Relaxed structures: Fm-3m CaO(100) on Cmc21 K2Se3(010)

5 cells of CaO(100) on 1 of K2Se3(010), with [031] along [001]; the film is strained by +0.6% and +0.0% in the plane and +0.1% along its normal. The learned potential PET-MAD placed the film on the substrate, for up to three pairs of terminations. DFT then relaxed up to 6 Å on each side of the interface, with the rest of the substrate held and the rest of the film rigid, and the same atoms of each slab alone.

The interface (40 Ca, 20 K, 40 O and 30 Se atoms), relaxed in r2SCAN+rVV10:
130
Lattice="7.5783 0 0 0 7.6256 0 0 0 57.6" pbc="T T F"
K 0.161 3.813 7.242
K 5.299 7.622 7.296
Se 2.682 1.891 7.793
Se 2.674 5.745 7.805
Se 1.299 0.01 8.303
Se 5.039 3.814 9.185
Se 6.448 1.935 9.696
Se 6.443 5.692 9.703
K 1.735 3.814 10.385
K 3.77 0.004 10.541
K 0.018 0 12.243
K 5.469 3.813 12.41
Se 2.656 1.946 13.031
Se 2.656 5.679 13.031
Se 1.249 3.813 13.562
Se 5.038 0 14.384
Se 6.445 1.866 14.915
Se 6.445 5.759 14.915
K 1.68 0 15.536
K 3.807 3.813 15.703
K 0.018 3.813 17.423
K 5.469 0 17.591
Se 2.656 1.866 18.211
Se 2.656 5.759 18.211
Se 1.249 0 18.742
Se 5.038 3.813 19.564
Se 6.445 1.946 20.096
Se 6.445 5.679 20.096
K 1.68 3.813 20.716
K 3.807 0 20.884
K 0.018 0 22.603
K 5.469 3.813 22.771
Se 2.656 1.946 23.392
Se 2.656 5.679 23.392
Se 1.249 3.813 23.923
Se 5.038 0 24.745
Se 6.445 1.866 25.276
Se 6.445 5.759 25.276
K 1.68 0 25.897
K 3.807 3.813 26.064
K 7.527 3.78 27.812
K 5.531 0.044 27.955
Se 2.638 5.745 28.479
Se 2.651 1.855 28.588
Se 1.243 7.604 29.091
Se 5.067 3.772 30.106
Se 6.502 5.656 30.434
Se 6.431 1.903 30.717
K 1.626 3.895 30.963
K 3.878 7.426 30.996
O 2.749 1.952 33.625
O 1.279 4.966 33.62
Ca 6.545 5.761 33.582
O 4.235 6.566 33.622
Ca 5.085 1.248 33.681
Ca 0.421 2.674 33.708
Ca 3.57 4.235 33.71
Ca 1.95 7.295 33.737
O 7.313 0.405 33.79
O 5.787 3.505 33.822
O 5.018 1.192 36.038
Ca 2.758 1.956 36.036
O 0.495 2.714 36.042
O 3.504 4.248 36.031
Ca 1.231 4.995 36.027
O 6.547 5.77 36.039
Ca 4.285 6.537 36.025
O 2.005 7.287 36.033
Ca 7.288 0.413 36.072
Ca 5.795 3.497 36.079
O 7.303 0.429 38.432
Ca 5.029 1.192 38.432
O 2.756 1.954 38.432
Ca 0.482 2.717 38.432
O 5.787 3.48 38.432
Ca 3.514 4.242 38.432
O 1.24 5.005 38.432
Ca 6.545 5.767 38.432
O 4.271 6.53 38.432
Ca 1.998 7.292 38.432
Ca 7.303 0.429 40.831
O 5.029 1.192 40.831
Ca 2.756 1.954 40.831
O 0.482 2.717 40.831
Ca 5.787 3.48 40.831
O 3.514 4.242 40.831
Ca 1.24 5.005 40.831
O 6.545 5.767 40.831
Ca 4.271 6.53 40.831
O 1.998 7.292 40.831
O 7.303 0.429 43.229
Ca 5.029 1.192 43.229
O 2.756 1.954 43.229
Ca 0.482 2.717 43.229
O 5.787 3.48 43.229
Ca 3.514 4.242 43.229
O 1.24 5.005 43.229
Ca 6.545 5.767 43.229
O 4.271 6.53 43.229
Ca 1.998 7.292 43.229
Ca 7.303 0.429 45.628
O 5.029 1.192 45.628
Ca 2.756 1.954 45.628
O 0.482 2.717 45.628
Ca 5.787 3.48 45.628
O 3.514 4.242 45.628
Ca 1.24 5.005 45.628
O 6.545 5.767 45.628
Ca 4.271 6.53 45.628
O 1.998 7.292 45.628
O 7.302 0.429 48.007
Ca 5.031 1.191 48.016
O 2.755 1.954 48.007
Ca 0.484 2.716 48.016
O 5.786 3.479 48.007
Ca 3.515 4.242 48.016
O 1.239 5.004 48.007
Ca 6.546 5.767 48.016
O 4.27 6.529 48.007
Ca 1.999 7.292 48.016
O 5.029 1.189 50.348
O 0.482 2.714 50.348
O 3.513 4.239 50.348
O 6.544 5.765 50.348
O 1.997 7.29 50.348
Ca 7.304 0.427 50.377
Ca 2.757 1.952 50.377
Ca 5.789 3.477 50.377
Ca 1.242 5.002 50.377
Ca 4.273 6.527 50.377

The strained slab of Fm-3m CaO(100) alone (40 Ca and 40 O atoms), relaxed in r2SCAN+rVV10:
80
Lattice="7.5783 0 0 0 7.6256 0 0 0 30.24" pbc="T T F"
O 7.296 0.429 6.803
Ca 5.023 1.191 6.782
O 2.749 1.954 6.803
Ca 0.476 2.716 6.782
O 5.781 3.479 6.803
Ca 3.508 4.242 6.782
O 1.234 5.004 6.803
Ca 6.539 5.767 6.782
O 4.265 6.529 6.803
Ca 1.992 7.292 6.782
Ca 7.297 0.429 9.138
O 5.023 1.192 9.128
Ca 2.75 1.954 9.138
O 0.476 2.717 9.128
Ca 5.781 3.479 9.138
O 3.507 4.242 9.128
Ca 1.234 5.004 9.138
O 6.539 5.767 9.128
Ca 4.265 6.53 9.138
O 1.992 7.292 9.128
O 7.296 0.43 11.522
Ca 5.023 1.192 11.522
O 2.749 1.955 11.522
Ca 0.476 2.717 11.522
O 5.781 3.48 11.522
Ca 3.507 4.243 11.522
O 1.234 5.005 11.522
Ca 6.539 5.768 11.522
O 4.265 6.53 11.522
Ca 1.992 7.293 11.522
Ca 7.296 0.43 13.921
O 5.023 1.192 13.921
Ca 2.749 1.955 13.921
O 0.476 2.717 13.921
Ca 5.781 3.48 13.921
O 3.507 4.243 13.921
Ca 1.234 5.005 13.921
O 6.539 5.768 13.921
Ca 4.265 6.53 13.921
O 1.992 7.293 13.921
O 7.296 0.43 16.32
Ca 5.023 1.192 16.32
O 2.749 1.955 16.32
Ca 0.476 2.717 16.32
O 5.781 3.48 16.32
Ca 3.507 4.243 16.32
O 1.234 5.005 16.32
Ca 6.539 5.768 16.32
O 4.265 6.53 16.32
Ca 1.992 7.293 16.32
Ca 7.296 0.43 18.719
O 5.023 1.192 18.719
Ca 2.749 1.955 18.719
O 0.476 2.717 18.719
Ca 5.781 3.48 18.719
O 3.507 4.243 18.719
Ca 1.234 5.005 18.719
O 6.539 5.768 18.719
Ca 4.265 6.53 18.719
O 1.992 7.293 18.719
O 7.296 0.429 21.098
Ca 5.024 1.192 21.107
O 2.749 1.955 21.098
Ca 0.477 2.717 21.107
O 5.78 3.48 21.098
Ca 3.509 4.242 21.107
O 1.233 5.005 21.098
Ca 6.54 5.767 21.107
O 4.264 6.53 21.098
Ca 1.993 7.292 21.107
O 5.023 1.19 23.439
O 0.476 2.715 23.439
O 3.507 4.24 23.439
O 6.538 5.765 23.439
O 1.991 7.29 23.439
Ca 7.298 0.427 23.468
Ca 2.751 1.952 23.468
Ca 5.782 3.477 23.468
Ca 1.235 5.002 23.468
Ca 4.267 6.528 23.468

The interface (40 Ca, 20 K, 40 O and 30 Se atoms), relaxed in r2SCAN+rVV10:
130
Lattice="7.5783 0 0 0 7.6256 0 0 0 57.6" pbc="T T F"
Se 5.345 3.825 6.601
Se 6.534 1.881 7.242
Se 6.546 5.753 7.265
K 1.597 3.813 7.657
K 4.036 0 8.046
K 0.028 0.011 9.817
K 5.506 3.814 9.848
Se 2.672 1.937 10.386
Se 2.664 5.692 10.378
Se 1.284 3.814 10.932
Se 5.038 0 11.815
Se 6.445 1.866 12.346
Se 6.445 5.759 12.346
K 1.68 0 12.966
K 3.807 3.813 13.134
K 0.018 3.813 14.854
K 5.469 0 15.021
Se 2.656 1.866 15.642
Se 2.656 5.759 15.642
Se 1.249 0 16.173
Se 5.038 3.813 16.995
Se 6.445 1.946 17.526
Se 6.445 5.679 17.526
K 1.68 3.813 18.147
K 3.807 0 18.314
K 0.018 0 20.034
K 5.469 3.813 20.201
Se 2.656 1.946 20.822
Se 2.656 5.679 20.822
Se 1.249 3.813 21.353
Se 5.038 0 22.175
Se 6.445 1.866 22.706
Se 6.445 5.759 22.706
K 1.68 0 23.327
K 3.807 3.813 23.495
K 0.018 3.813 25.214
K 5.469 0 25.382
Se 2.656 1.866 26.003
Se 2.656 5.759 26.003
Se 1.243 0 26.532
Se 5.124 3.823 27.56
Se 6.488 1.919 28.037
Se 6.482 5.723 28.076
K 1.735 3.815 28.398
K 3.777 0.024 28.61
K 0.11 0.068 30.607
K 5.415 3.928 31.013
Se 2.668 5.707 31.084
Se 2.743 1.851 31.254
Se 1.351 3.766 31.422
Ca 1.712 0.761 34.243
O 6.979 1.497 34.213
O 5.474 4.538 34.154
Ca 3.163 5.334 34.216
Ca 4.66 2.249 34.282
Ca 0.196 3.795 34.3
O 0.88 6.108 34.322
Ca 6.214 6.844 34.324
O 2.452 3.045 34.431
O 3.97 7.6 34.352
O 1.667 0.746 36.638
Ca 6.988 1.51 36.629
O 4.729 2.276 36.633
O 0.139 3.796 36.638
Ca 5.453 4.554 36.624
O 3.203 5.33 36.636
Ca 0.928 6.091 36.64
O 6.221 6.841 36.634
Ca 2.437 3.041 36.666
Ca 3.938 7.606 36.651
Ca 1.676 0.748 39.026
O 6.981 1.51 39.026
Ca 4.707 2.273 39.026
O 2.434 3.035 39.026
Ca 0.16 3.798 39.026
O 5.465 4.56 39.026
Ca 3.192 5.323 39.026
O 0.918 6.085 39.026
Ca 6.223 6.848 39.026
O 3.95 7.611 39.026
O 1.676 0.748 41.425
Ca 6.981 1.51 41.425
O 4.707 2.273 41.425
Ca 2.434 3.035 41.425
O 0.16 3.798 41.425
Ca 5.465 4.56 41.425
O 3.192 5.323 41.425
Ca 0.918 6.085 41.425
O 6.223 6.848 41.425
Ca 3.95 7.611 41.425
Ca 1.676 0.748 43.824
O 6.981 1.51 43.824
Ca 4.707 2.273 43.824
O 2.434 3.035 43.824
Ca 0.16 3.798 43.824
O 5.465 4.56 43.824
Ca 3.192 5.323 43.824
O 0.918 6.085 43.824
Ca 6.223 6.848 43.824
O 3.95 7.611 43.824
O 1.676 0.748 46.223
Ca 6.981 1.51 46.223
O 4.707 2.273 46.223
Ca 2.434 3.035 46.223
O 0.16 3.798 46.223
Ca 5.465 4.56 46.223
O 3.192 5.323 46.223
Ca 0.918 6.085 46.223
O 6.223 6.848 46.223
Ca 3.95 7.611 46.223
Ca 1.677 0.747 48.611
O 6.98 1.51 48.602
Ca 4.709 2.272 48.611
O 2.433 3.035 48.602
Ca 0.162 3.797 48.611
O 5.464 4.56 48.602
Ca 3.193 5.322 48.611
O 0.917 6.085 48.602
Ca 6.224 6.847 48.611
O 3.949 7.61 48.602
O 1.676 0.745 50.943
O 4.707 2.27 50.943
O 0.16 3.795 50.943
O 3.191 5.32 50.943
O 6.223 6.845 50.943
Ca 6.982 1.507 50.971
Ca 2.435 3.032 50.971
Ca 5.467 4.558 50.971
Ca 0.92 6.083 50.971
Ca 3.951 7.608 50.971
